Relaxed structures: In0.3125Ga0.6875As/AlAs0.4375Sb0.5625 on In0.375Al0.625As(001)

Each layer is strained to the substrate's lattice, and an alloy is one quasirandom cell.

Bulk AlAs0.4375Sb0.5625, strained in its (001) plane (16 Al, 7 As and 9 Sb atoms), relaxed in r2SCAN+rVV10:
32
Lattice="8.235 0 0 0 8.235 0 0 0 12.1084" pbc="T T T"
Al 0.104 0.01 0.647
Al 0.029 4.116 0.553
Al 4.102 3.99 0.66
Al 4.001 0.116 0.754
Sb 6.205 0.04 2.213
As 2.016 0.052 2.203
Sb 2.027 4.088 2.223
Sb 6.218 4.075 2.211
Al 2.053 6.293 3.636
Al 1.953 1.964 3.758
Al 6.173 6.176 3.78
Al 6.306 2.054 3.901
As 0.069 2.041 5.33
Sb 4.075 2.045 5.322
Sb 0.053 6.187 5.325
Sb 4.056 6.191 5.326
Al 0.105 0.109 6.837
Al 0.119 4.002 6.818
Al 3.987 4.114 6.935
Al 4.001 0.004 6.956
As 2.011 0.032 8.391
Sb 6.209 0.034 8.369
As 2.011 4.082 8.393
Sb 6.207 4.081 8.375
Al 1.956 6.177 9.736
Al 2.042 2.055 9.838
Al 6.306 6.191 9.929
Al 6.175 2.039 10.031
As 0.05 2.04 11.321
As 4.055 2.028 11.31
As 0.074 6.201 11.327
Sb 4.074 6.194 11.326

A superlattice of the two layers (24 Al, 33 As, 15 Ga, 9 In and 15 Sb atoms), relaxed in r2SCAN:
96
Lattice="8.235 0 0 0 8.235 0 0 0 35.4295" pbc="T T T"
In 0.052 4.072 0.724
In 0.03 0.037 0.766
Ga 4.057 4.128 0.811
In 4.096 8.225 0.851
As 6.101 4.196 2.17
As 2.125 4.102 2.335
As 6.205 8.156 2.321
As 2.04 0.017 2.427
In 6.163 2.097 3.725
Ga 6.181 6.141 3.666
Ga 2.057 6.161 3.728
Ga 2.072 2.075 3.771
As 4.145 6.169 5.065
As 8.21 6.153 5.076
As 0.081 2.072 5.197
As 4.036 2.061 5.215
Ga 8.232 4.149 6.504
Ga 4.122 4.158 6.493
Ga 4.123 8.191 6.492
Ga 8.229 8.196 6.5
As 2.063 4.221 7.817
As 2.073 8.131 7.84
As 6.159 0 7.899
As 6.173 4.12 7.874
In 2.079 2.076 9.287
Ga 6.156 2.08 9.28
Ga 2.075 6.157 9.266
Ga 6.16 6.16 9.263
As 0.009 6.169 10.575
As 8.132 2.063 10.702
As 4.108 6.086 10.66
As 4.219 2.165 10.784
Ga 4.129 4.169 12.208
In 8.227 4.163 12.223
In 0.007 8.187 12.202
In 4.118 8.203 12.186
As 2.16 4.127 13.7
As 6.075 4.245 13.697
As 6.172 8.113 13.742
As 2.07 8.233 13.783
Ga 2.082 2.078 15.101
In 6.159 2.06 15.129
Ga 2.096 6.163 15.121
Ga 6.14 6.183 15.193
As 0.025 6.178 16.494
As 4.007 2.038 16.603
As 0.113 2.059 16.557
As 4.092 6.193 16.59
Al 0.024 4.135 17.856
Al 4.098 4.103 17.909
Al 0.103 8.221 17.91
Al 4.009 0.012 17.992
As 2.027 0.015 19.439
Sb 6.202 0.022 19.455
Sb 2.04 4.121 19.482
Sb 6.2 4.086 19.469
Al 2.048 6.299 20.902
Al 1.977 1.956 20.957
Al 6.177 6.176 21.031
Al 6.294 2.048 21.119
As 0.079 2.037 22.514
Sb 4.076 2.041 22.54
Sb 0.048 6.185 22.565
Sb 4.06 6.192 22.562
Al 0.105 0.119 24.033
Al 0.118 3.987 24.014
Al 3.986 4.107 24.145
Al 4.002 0.008 24.169
As 2.006 0.034 25.576
Sb 6.214 0.039 25.558
As 2.005 4.078 25.581
Sb 6.212 4.079 25.565
Al 1.954 6.179 26.906
Al 2.036 2.051 27.006
Al 6.314 6.194 27.106
Al 6.181 2.04 27.208
As 4.05 2.026 28.449
As 0.054 2.033 28.486
As 0.082 6.21 28.497
Sb 4.072 6.194 28.478
Al 0.039 4.115 29.8
Al 0.106 0.015 29.927
Al 4.089 3.981 29.895
Al 3.992 0.124 29.991
Sb 6.212 4.064 31.41
Sb 6.178 0.046 31.451
As 2.035 0.073 31.465
Sb 2.03 4.075 31.466
Al 2.088 6.29 32.846
Al 1.961 1.976 33.038
Al 6.132 6.155 32.966
Al 6.296 2.071 33.117
Sb 0.037 6.195 34.424
As 0.034 2.033 34.527
Sb 4.061 6.113 34.549
Sb 4.104 2.125 34.576
